Relaxed structures from a DFT study of As on Si's site next to a vacancy of C in SiC (P63mc)

They can include metastable forms and reference structures, such as a clean host or a free molecule. Learned potentials proposed many of the starting structures, and made any amorphous part.

A periodic cell (AsC199Si199, charge +1), relaxed in DD-r2SCAN (15.1% exact exchange):
399
Lattice="15.3472 0 0 -7.6736 13.291 0 0 0 20.0951" pbc="T T T"
Si 6.139 0 -0.002
Si 9.208 0 -0.001
Si 7.673 2.659 -0.002
Si 6.14 5.317 -0.001
Si 9.207 5.317 -0.001
Si -4.606 7.976 -0.001
Si 4.605 7.976 -0.001
Si 7.673 7.975 -0.001
Si -6.139 10.632 -0.001
Si -3.07 10.633 -0.002
Si 0 10.634 -0.002
Si 3.069 10.633 -0.002
Si 6.139 10.632 -0.001
C 6.139 0 1.883
C 9.208 0 1.883
C 1.537 2.657 1.874
C 4.608 2.659 1.877
C 7.673 2.659 1.883
C 10.739 2.659 1.877
C 13.81 2.657 1.874
C 0 5.32 1.874
C 3.072 5.318 1.877
C 6.139 5.317 1.883
C 9.207 5.317 1.883
C 12.274 5.318 1.877
C -4.605 7.975 1.883
C -1.538 7.978 1.877
C 1.537 7.978 1.877
C 4.605 7.975 1.883
C 7.673 7.975 1.883
C -6.139 10.632 1.883
C -3.07 10.633 1.883
C 0 10.633 1.883
C 3.069 10.633 1.883
C 6.139 10.632 1.883
C -4.603 13.288 1.877
C 4.603 13.288 1.877
C 7.673 13.288 1.877
Si 0 1.769 2.492
Si 3.076 1.768 2.495
Si 6.14 1.772 2.509
Si 9.207 1.772 2.509
Si 12.271 1.768 2.495
Si -1.538 4.432 2.492
Si 1.537 4.432 2.492
Si 4.605 4.431 2.506
Si 7.673 4.431 2.51
Si 10.741 4.431 2.506
Si -3.07 7.09 2.506
Si 0 7.097 2.495
Si 3.07 7.09 2.506
Si 6.139 7.089 2.51
Si 9.208 7.089 2.51
Si -4.604 9.747 2.51
Si -1.535 9.748 2.509
Si 1.535 9.748 2.509
Si 4.604 9.747 2.51
Si 7.673 9.747 2.51
Si -6.138 12.404 2.506
Si -3.069 12.404 2.509
Si 0 12.405 2.511
Si 3.069 12.404 2.509
Si 6.138 12.404 2.506
C 0 1.769 4.379
C 3.08 1.766 4.379
C 6.14 1.773 4.402
C 9.207 1.773 4.402
C 12.267 1.766 4.379
C -1.538 4.432 4.379
C 1.537 4.432 4.379
C 4.604 4.43 4.399
C 7.673 4.431 4.402
C 10.742 4.43 4.399
C -3.07 7.089 4.399
C 0 7.101 4.379
C 3.069 7.089 4.399
C 6.139 7.089 4.402
C 9.208 7.089 4.402
C -4.605 9.747 4.402
C -1.536 9.748 4.402
C 1.535 9.748 4.402
C 4.604 9.747 4.402
C 7.673 9.747 4.402
C -6.139 12.405 4.399
C -3.069 12.404 4.402
C 0 12.405 4.403
C 3.069 12.404 4.402
C 6.138 12.405 4.399
Si 0 0.001 5.01
Si 3.07 0 5.014
Si 6.139 0 5.02
Si 9.208 0 5.02
Si 12.277 0 5.014
Si 1.542 2.654 4.966
Si 4.604 2.658 5.014
Si 7.673 2.659 5.021
Si 10.743 2.658 5.014
Si 13.804 2.654 4.966
Si -3.069 5.316 5.01
Si 0 5.326 4.966
Si 3.069 5.316 5.01
Si 6.139 5.317 5.02
Si 9.208 5.317 5.02
Si -4.605 7.975 5.02
Si -1.534 7.975 5.014
Si 1.534 7.975 5.014
Si 4.604 7.975 5.02
Si 7.673 7.975 5.021
Si -6.139 10.633 5.02
Si -3.07 10.633 5.021
Si 0 10.633 5.02
Si 3.07 10.633 5.021
Si 6.139 10.633 5.02
C 1.577 2.634 6.827
C 13.769 2.634 6.827
C 0 5.366 6.827
C 0 0.005 6.902
C 3.069 0.002 6.906
C 6.138 0.001 6.908
C 9.209 0.001 6.908
C 12.278 0.002 6.906
C 4.602 2.658 6.906
C 7.673 2.659 6.909
C 10.744 2.658 6.906
C -3.065 5.314 6.902
C 3.065 5.314 6.902
C 6.137 5.316 6.907
C 9.21 5.316 6.907
C -4.604 7.974 6.907
C -1.534 7.974 6.906
C 1.533 7.974 6.906
C 4.603 7.974 6.907
C 7.673 7.975 6.907
C -6.14 10.634 6.907
C -3.071 10.633 6.909
C 0 10.632 6.908
C 3.07 10.633 6.909
C 6.139 10.634 6.907
Si 1.535 0.887 7.52
Si 4.604 0.886 7.532
Si 7.673 0.887 7.534
Si 10.743 0.886 7.532
Si 13.812 0.887 7.52
As 0 3.545 7.549
Si 3.069 3.544 7.52
Si 6.138 3.545 7.532
Si 9.209 3.545 7.532
Si 12.278 3.544 7.52
Si -1.534 6.203 7.52
Si 1.534 6.203 7.52
Si 4.603 6.202 7.533
Si 7.673 6.203 7.534
Si 10.744 6.202 7.533
Si -3.07 8.86 7.532
Si 0 8.861 7.532
Si 3.07 8.86 7.532
Si 6.139 8.861 7.534
Si 9.208 8.861 7.534
Si -4.606 11.519 7.532
Si -1.535 11.519 7.534
Si 1.535 11.519 7.534
Si 4.605 11.519 7.532
Si 7.673 11.52 7.533
C 1.503 0.93 9.422
C 4.598 0.889 9.425
C 7.673 0.887 9.425
C 10.748 0.89 9.425
C 13.843 0.93 9.422
C 3.015 3.55 9.422
C 6.126 3.545 9.425
C 9.221 3.545 9.425
C 12.331 3.55 9.422
C -1.513 6.154 9.422
C 1.512 6.154 9.422
C 4.597 6.199 9.426
C 7.673 6.201 9.426
C 10.75 6.199 9.426
C -3.064 8.85 9.425
C 3.063 8.85 9.425
C 0 8.854 9.425
C 6.137 8.862 9.426
C 9.21 8.862 9.426
C -4.611 11.53 9.425
C -1.535 11.519 9.425
C 1.535 11.519 9.425
C 4.611 11.53 9.425
C 7.673 11.527 9.426
Si 6.139 0 10.048
Si 9.208 0 10.048
Si 7.673 2.656 10.048
Si 6.137 5.317 10.049
Si 9.21 5.317 10.049
Si -4.604 7.973 10.049
Si 4.604 7.973 10.049
Si 7.673 7.975 10.047
Si -6.141 10.634 10.049
Si -3.068 10.634 10.048
Si 0 10.633 10.048
Si 3.067 10.634 10.048
Si 6.14 10.634 10.049
Si 0 0.002 10.055
Si 3.068 0.015 10.053
Si 12.279 0.015 10.053
Si -1.527 2.663 10.145
Si 1.527 2.663 10.145
Si 4.59 2.652 10.053
Si 10.756 2.652 10.053
Si -3.068 5.316 10.055
Si 0 5.308 10.145
Si 3.067 5.316 10.055
Si -1.522 7.966 10.053
Si 1.522 7.966 10.053
C 0 0.004 11.937
C 3.065 0.005 11.933
C 6.137 0.001 11.93
C 9.209 0.001 11.93
C 12.281 0.005 11.933
C 4.598 2.659 11.933
C 7.673 2.66 11.93
C 10.748 2.659 11.933
C -3.066 5.314 11.937
C 3.065 5.314 11.937
C 6.137 5.317 11.931
C 9.209 5.317 11.931
C -4.604 7.974 11.931
C -1.533 7.969 11.933
C 1.533 7.969 11.933
C 4.603 7.974 11.931
C 7.673 7.975 11.931
C -6.14 10.634 11.931
C -3.071 10.632 11.93
C 0 10.632 11.93
C 3.07 10.632 11.93
C 6.139 10.634 11.931
C 1.537 2.657 11.989
C 13.81 2.657 11.989
C 0 5.319 11.989
Si 0 1.762 12.601
Si 3.081 1.766 12.585
Si 6.14 1.772 12.561
Si 9.207 1.772 12.561
Si 12.266 1.766 12.585
Si -1.544 4.436 12.601
Si 1.543 4.436 12.601
Si 4.606 4.432 12.566
Si 7.673 4.432 12.561
Si 10.741 4.432 12.566
Si -3.072 7.09 12.566
Si 0 7.102 12.585
Si 3.071 7.09 12.566
Si 6.139 7.089 12.562
Si 9.207 7.089 12.562
Si -4.605 9.746 12.561
Si -1.536 9.748 12.561
Si 1.535 9.748 12.561
Si 4.605 9.746 12.561
Si 7.673 9.746 12.562
Si -6.139 12.403 12.566
Si -3.069 12.404 12.561
Si 0 12.405 12.56
Si 3.069 12.404 12.561
Si 6.139 12.403 12.566
C 6.139 1.773 14.449
C 9.208 1.773 14.449
C 7.673 4.431 14.449
C 6.139 7.089 14.45
C 9.208 7.089 14.45
C -4.605 9.747 14.449
C -1.535 9.747 14.449
C 1.535 9.747 14.449
C 4.604 9.747 14.449
C 7.673 9.747 14.45
C -3.07 12.405 14.449
C 0 12.405 14.448
C 3.069 12.405 14.449
C 0 1.77 14.474
C 3.074 1.77 14.465
C 12.273 1.77 14.465
C -1.537 4.432 14.474
C 1.536 4.432 14.474
C 4.604 4.43 14.453
C 10.743 4.43 14.453
C -3.07 7.089 14.453
C 0 7.094 14.465
C 3.069 7.089 14.453
C -6.139 12.405 14.453
C 6.138 12.405 14.453
Si 6.139 0 15.071
Si 9.208 0 15.071
Si 1.538 2.656 15.088
Si 4.608 2.659 15.079
Si 7.673 2.659 15.072
Si 10.738 2.659 15.079
Si 13.808 2.656 15.088
Si 0 5.321 15.088
Si 3.074 5.319 15.083
Si 6.14 5.318 15.073
Si 9.207 5.318 15.073
Si 12.273 5.319 15.083
Si -4.606 7.976 15.073
Si -1.538 7.978 15.079
Si 1.537 7.978 15.079
Si 4.605 7.976 15.073
Si 7.673 7.975 15.073
Si -6.139 10.631 15.073
Si -3.07 10.633 15.072
Si 0 10.633 15.071
Si 3.07 10.633 15.072
Si 6.139 10.631 15.073
Si -4.603 13.287 15.079
Si 4.602 13.287 15.079
Si 7.673 13.286 15.083
C 6.139 0 16.954
C 9.208 0 16.954
C 1.536 2.658 16.964
C 4.606 2.659 16.958
C 7.673 2.658 16.954
C 10.741 2.659 16.958
C 13.811 2.658 16.964
C 0 5.318 16.964
C 3.072 5.318 16.961
C 6.139 5.317 16.955
C 9.207 5.317 16.955
C 12.275 5.318 16.961
C -4.605 7.975 16.955
C -1.536 7.976 16.958
C 1.536 7.976 16.958
C 4.605 7.975 16.955
C 7.673 7.975 16.955
C -6.139 10.632 16.955
C -3.07 10.633 16.954
C 0 10.633 16.954
C 3.069 10.633 16.954
C 6.139 10.632 16.955
C -4.604 13.289 16.958
C 4.603 13.289 16.958
C 7.673 13.288 16.961
Si 1.535 0.884 17.587
Si 4.605 0.886 17.585
Si 7.673 0.886 17.583
Si 10.741 0.886 17.585
Si 13.811 0.884 17.587
Si 0 3.544 17.588
Si 3.072 3.545 17.587
Si 6.141 3.546 17.585
Si 9.206 3.546 17.585
Si 12.275 3.545 17.587
Si -1.537 6.205 17.587
Si 1.536 6.205 17.587
Si 4.607 6.204 17.586
Si 7.673 6.203 17.584
Si 10.74 6.204 17.586
Si -3.072 8.862 17.585
Si 0 8.862 17.585
Si 3.071 8.862 17.585
Si 6.139 8.861 17.584
Si 9.207 8.861 17.584
Si -4.604 11.517 17.585
Si -1.535 11.519 17.583
Si 1.534 11.519 17.583
Si 4.604 11.517 17.585
Si 7.673 11.516 17.586
C 1.535 0.884 19.473
C 4.605 0.886 19.473
C 7.673 0.886 19.473
C 10.742 0.886 19.473
C 13.812 0.884 19.473
C 0 3.544 19.473
C 3.071 3.545 19.473
C 6.14 3.546 19.472
C 9.206 3.546 19.472
C 12.275 3.545 19.473
C -1.537 6.204 19.473
C 1.536 6.204 19.473
C 4.606 6.204 19.473
C 7.673 6.203 19.473
C 10.74 6.204 19.473
C -3.072 8.862 19.472
C 0 8.862 19.473
C 3.071 8.862 19.472
C 6.139 8.861 19.473
C 9.207 8.861 19.473
C -4.605 11.517 19.472
C -1.535 11.519 19.473
C 1.535 11.519 19.473
C 4.604 11.517 19.472
C 7.673 11.516 19.473
Si 1.536 2.658 20.088
Si 4.607 2.659 20.091
Si 10.74 2.659 20.091
Si 13.811 2.658 20.088
Si 0 5.318 20.088
Si 3.072 5.318 20.09
Si 12.275 5.318 20.09
Si -1.537 7.977 20.091
Si 1.536 7.977 20.091
Si -4.603 13.289 20.091
Si 4.603 13.289 20.091
Si 7.673 13.288 20.09

A periodic cell (AsC199Si199, net moment 1 μB), relaxed in DD-r2SCAN (15.1% exact exchange):
399
Lattice="15.3472 0 0 -7.6736 13.291 0 0 0 20.0951" pbc="T T T"
Si 9.211 -0.001 -0.001
Si 12.28 0 0
Si 10.743 2.659 -0.002
Si -3.071 5.317 -0.001
Si 6.139 5.316 -0.001
Si 9.208 5.317 -0.001
Si -4.605 7.975 -0.001
Si -1.535 7.974 -0.002
Si 1.536 7.973 0
Si 4.604 7.974 0.002
Si 7.673 7.975 0
Si -6.138 10.633 -0.001
Si 0.002 10.631 -0.001
Si 3.071 10.632 0.001
Si 6.14 10.633 0.002
C 0.005 0.001 1.881
C 12.283 -0.001 1.885
C -1.536 2.661 1.88
C 1.539 2.656 1.875
C 4.612 2.657 1.873
C 7.677 2.657 1.88
C 10.744 2.659 1.882
C -0.003 5.316 1.88
C 3.071 5.312 1.881
C 6.139 5.314 1.883
C 9.207 5.317 1.883
C 12.275 5.318 1.883
C -4.605 7.975 1.883
C -1.535 7.974 1.882
C 1.538 7.971 1.885
C 4.604 7.972 1.887
C 7.673 7.975 1.884
C -6.137 10.633 1.883
C -3.066 10.63 1.88
C 0.005 10.629 1.883
C 3.073 10.631 1.886
C 6.141 10.634 1.887
C -4.599 13.285 1.873
C -1.528 13.287 1.879
C 1.54 13.289 1.883
Si 0.001 1.775 2.501
Si 3.081 1.766 2.492
Si 6.145 1.768 2.506
Si 9.211 1.77 2.51
Si 12.278 1.772 2.509
Si -1.538 4.432 2.508
Si 1.532 4.428 2.501
Si 4.605 4.425 2.51
Si 7.674 4.428 2.511
Si 10.741 4.431 2.512
Si -3.071 7.09 2.512
Si 0 7.089 2.509
Si 3.071 7.081 2.516
Si 6.14 7.086 2.513
Si 9.208 7.089 2.512
Si -4.602 9.748 2.511
Si -1.532 9.745 2.51
Si 1.539 9.743 2.513
Si 4.608 9.744 2.516
Si 7.676 9.747 2.513
Si -6.134 12.407 2.51
Si -3.063 12.402 2.506
Si 0.007 12.401 2.509
Si 3.075 12.403 2.513
Si 6.146 12.408 2.516
C -0.006 1.781 4.392
C 3.096 1.757 4.371
C 6.152 1.763 4.394
C 9.212 1.768 4.4
C 12.274 1.773 4.4
C -1.543 4.435 4.401
C 1.524 4.43 4.393
C 4.603 4.418 4.401
C 7.672 4.426 4.401
C 10.738 4.432 4.403
C -3.073 7.092 4.403
C -0.002 7.091 4.4
C 3.07 7.071 4.41
C 6.139 7.083 4.403
C 9.207 7.09 4.402
C -1.53 9.745 4.4
C 1.543 9.739 4.404
C 4.612 9.742 4.408
C 7.678 9.749 4.403
C -4.602 9.75 4.401
C -6.129 12.412 4.401
C -3.055 12.399 4.394
C 0.013 12.397 4.399
C 3.08 12.402 4.404
C 6.154 12.413 4.41
Si 0.02 0.023 5.027
Si 12.287 0.001 5.024
Si 1.558 2.644 4.978
Si 4.619 2.643 5.016
Si 7.678 2.653 5.022
Si 10.739 2.66 5.024
Si 13.802 2.664 5.012
Si -0.011 5.322 5.012
Si 3.059 5.288 5.028
Si 6.134 5.309 5.022
Si 9.202 5.317 5.024
Si 12.268 5.322 5.025
Si -4.608 7.979 5.024
Si -1.538 7.977 5.024
Si 1.538 7.966 5.024
Si 4.603 7.964 5.025
Si 7.672 7.976 5.023
Si -6.135 10.64 5.022
Si -3.063 10.632 5.022
Si 0.009 10.626 5.022
Si 3.077 10.628 5.025
Si 6.147 10.639 5.025
Si -4.584 13.286 5.016
Si -1.519 13.282 5.018
Si 1.545 13.287 5.022
C 12.293 0.006 6.909
C 0.071 0.113 6.909
C 4.647 2.621 6.895
C 7.678 2.652 6.906
C 10.724 2.662 6.908
C 13.725 2.668 6.9
C 3.007 5.199 6.909
C 6.127 5.303 6.906
C 9.194 5.32 6.908
C 12.253 5.331 6.911
C -0.052 5.387 6.9
C 4.592 7.947 6.91
C -1.548 7.989 6.908
C 1.537 7.958 6.909
C 7.668 7.978 6.907
C 10.733 7.986 6.908
C -6.133 10.649 6.906
C -3.062 10.632 6.906
C 0.013 10.621 6.907
C 3.08 10.627 6.909
C 6.157 10.657 6.91
C -4.55 13.273 6.895
C -1.499 13.271 6.902
C 1.551 13.286 6.907
Si 4.65 0.86 7.526
Si 7.691 0.88 7.534
Si 10.751 0.89 7.537
Si 13.825 0.905 7.539
Si 1.707 1.027 7.538
Si 3.035 3.326 7.539
As 0.037 3.523 7.504
Si 6.142 3.532 7.534
Si 9.196 3.546 7.536
Si 12.235 3.565 7.545
Si 4.573 6.146 7.537
Si -1.574 6.229 7.545
Si 1.524 6.182 7.539
Si 7.658 6.204 7.536
Si 10.722 6.214 7.538
Si -3.077 8.87 7.536
Si 0 8.852 7.537
Si 3.068 8.851 7.536
Si 6.137 8.862 7.536
Si 9.199 8.874 7.536
Si -4.592 11.522 7.534
Si -1.52 11.507 7.534
Si 1.544 11.513 7.536
Si 4.612 11.525 7.536
Si 7.707 11.574 7.537
C 1.545 0.904 9.436
C 4.615 0.88 9.42
C 7.678 0.884 9.425
C 10.744 0.89 9.427
C 13.813 0.9 9.427
C 3.06 3.527 9.437
C 6.133 3.54 9.425
C 9.199 3.547 9.427
C 12.259 3.554 9.432
C -1.552 6.214 9.432
C 1.523 6.195 9.427
C 4.592 6.192 9.424
C 7.663 6.205 9.426
C 10.73 6.21 9.428
C -3.077 8.867 9.427
C -0.003 8.858 9.427
C 3.066 8.858 9.426
C 6.134 8.864 9.424
C 9.201 8.869 9.426
C -4.603 11.526 9.425
C -1.531 11.516 9.425
C 1.537 11.518 9.426
C 4.605 11.523 9.425
C 7.677 11.535 9.424
C -0.037 3.566 9.498
Si 0.007 0.015 10.041
Si 3.075 0.007 10.048
Si 9.211 -0.001 10.047
Si 12.279 0.005 10.047
Si 4.601 2.65 10.048
Si 7.668 2.657 10.047
Si 3.06 5.303 10.041
Si 6.13 5.312 10.046
Si 9.198 5.32 10.048
Si 1.531 7.971 10.047
Si 4.599 7.97 10.042
Si 7.668 7.978 10.046
Si 10.735 7.982 10.048
Si -6.139 10.643 10.045
Si -3.071 10.638 10.047
Si 0.002 10.631 10.047
Si 3.071 10.632 10.046
Si 6.141 10.64 10.042
Si -1.529 13.288 10.047
Si 1.528 2.662 10.075
Si 10.731 2.661 10.051
Si 13.784 2.666 10.067
Si -0.021 5.337 10.067
Si 12.264 5.325 10.053
Si -1.543 7.983 10.051
C -0.001 0.007 11.93
C 3.07 0.004 11.933
C 6.14 -0.001 11.932
C 9.208 0 11.932
C 12.276 0.003 11.931
C 4.601 2.656 11.933
C 7.67 2.658 11.932
C 10.736 2.66 11.935
C 13.8 2.66 11.946
C -0.008 5.326 11.946
C 3.063 5.314 11.93
C 6.134 5.316 11.93
C 9.202 5.319 11.932
C 12.27 5.321 11.936
C -1.539 7.98 11.935
C 1.532 7.975 11.931
C 4.602 7.973 11.927
C 7.67 7.977 11.93
C 10.738 7.979 11.932
C -6.141 10.638 11.93
C -3.071 10.637 11.932
C 0 10.633 11.932
C 3.07 10.633 11.93
C 6.139 10.636 11.927
C 1.525 2.664 11.95
Si -0.008 1.775 12.568
Si 3.066 1.774 12.565
Si 6.137 1.771 12.561
Si 9.204 1.772 12.561
Si 12.269 1.772 12.567
Si -1.543 4.435 12.567
Si 1.528 4.436 12.568
Si 4.599 4.429 12.558
Si 7.669 4.43 12.559
Si 10.736 4.432 12.562
Si -3.075 7.093 12.562
Si -0.004 7.096 12.567
Si 3.067 7.087 12.558
Si 6.136 7.088 12.558
Si 9.204 7.091 12.56
Si 1.535 9.747 12.559
Si 4.604 9.747 12.556
Si 7.672 9.75 12.558
Si -4.607 9.751 12.559
Si -1.537 9.751 12.561
Si -6.141 12.41 12.558
Si -3.07 12.408 12.561
Si 0 12.405 12.56
Si 3.069 12.405 12.559
Si 6.139 12.408 12.558
C 4.601 4.431 14.449
C 7.671 4.431 14.45
C 3.068 7.089 14.449
C 6.137 7.089 14.448
C 9.206 7.09 14.45
C -4.606 9.749 14.45
C 1.535 9.747 14.45
C 4.604 9.747 14.447
C 7.672 9.748 14.448
C -6.141 12.407 14.449
C 3.069 12.405 14.45
C 6.138 12.406 14.449
C -0.005 1.774 14.455
C 3.067 1.774 14.453
C 6.137 1.772 14.45
C 9.206 1.772 14.451
C 12.273 1.772 14.455
C -1.539 4.433 14.455
C 1.531 4.434 14.456
C 10.739 4.431 14.452
C -3.072 7.091 14.452
C -0.003 7.093 14.455
C -1.536 9.749 14.451
C -3.07 12.407 14.45
C 0 12.405 14.45
Si 3.068 0.001 15.071
Si 6.139 0 15.071
Si 9.208 0 15.071
Si 12.276 0 15.072
Si 15.345 0.001 15.072
Si 1.532 2.66 15.072
Si 4.603 2.659 15.071
Si 7.672 2.658 15.071
Si 10.739 2.659 15.073
Si 13.808 2.66 15.074
Si -0.003 5.32 15.074
Si 3.068 5.318 15.072
Si 6.136 5.317 15.07
Si 9.205 5.318 15.071
Si 12.274 5.319 15.073
Si -4.607 7.977 15.071
Si -1.537 7.978 15.073
Si 1.534 7.976 15.072
Si 4.603 7.975 15.07
Si 7.671 7.976 15.07
Si -6.141 10.635 15.07
Si -3.071 10.635 15.071
Si 0 10.633 15.071
Si 3.07 10.633 15.07
Si 6.138 10.634 15.069
C -0.001 0 16.955
C 3.069 0 16.954
C 6.14 0 16.954
C 9.209 0 16.955
C 12.278 0 16.956
C 1.534 2.659 16.955
C 4.604 2.658 16.954
C 7.673 2.658 16.954
C 10.741 2.659 16.956
C 13.81 2.659 16.957
C -0.002 5.318 16.957
C 3.069 5.317 16.955
C 6.138 5.317 16.954
C 9.206 5.317 16.955
C 12.275 5.318 16.956
C -4.606 7.976 16.955
C -1.536 7.976 16.956
C 1.535 7.975 16.956
C 4.604 7.975 16.954
C 7.672 7.976 16.955
C -6.14 10.633 16.954
C -3.07 10.633 16.954
C 0.001 10.632 16.955
C 3.07 10.633 16.955
C 6.138 10.633 16.954
Si 1.535 0.886 17.581
Si 4.605 0.886 17.581
Si 7.674 0.886 17.582
Si 10.743 0.886 17.584
Si 13.812 0.886 17.584
Si -0.001 3.545 17.583
Si 3.07 3.545 17.581
Si 6.139 3.545 17.581
Si 9.207 3.545 17.583
Si 12.276 3.546 17.584
Si -1.537 6.204 17.584
Si 1.534 6.203 17.584
Si 4.604 6.203 17.583
Si 7.672 6.203 17.583
Si 10.741 6.204 17.584
Si -3.071 8.861 17.583
Si 0 8.86 17.584
Si 3.07 8.861 17.584
Si 6.138 8.861 17.584
Si 9.207 8.862 17.583
Si -4.604 11.518 17.581
Si -1.534 11.518 17.582
Si 1.536 11.518 17.583
Si 4.604 11.519 17.584
Si 7.673 11.519 17.583
C 1.536 0.885 19.47
C 4.607 0.885 19.47
C 7.676 0.885 19.472
C 10.745 0.886 19.474
C 13.814 0.886 19.474
C 0 3.544 19.472
C 3.071 3.543 19.47
C 6.142 3.545 19.47
C 9.209 3.545 19.473
C 12.277 3.545 19.473
C -1.536 6.203 19.473
C 1.535 6.201 19.474
C 4.605 6.202 19.473
C 7.673 6.203 19.473
C 10.742 6.203 19.474
C -3.07 8.86 19.473
C 0.001 8.859 19.474
C 3.07 8.86 19.475
C 6.138 8.861 19.475
C 9.208 8.861 19.473
C -4.603 11.516 19.47
C -1.533 11.517 19.472
C 1.537 11.518 19.474
C 4.605 11.519 19.475
C 7.674 11.519 19.473
Si 0.002 0 20.092
Si -1.535 2.659 20.091
Si 1.537 2.657 20.088
Si 4.608 2.658 20.088
Si 7.676 2.658 20.092
Si -0.001 5.316 20.092
Si 3.071 5.315 20.093
Si -3.068 10.631 20.092
Si -4.602 13.288 20.088
Si -1.532 13.289 20.091
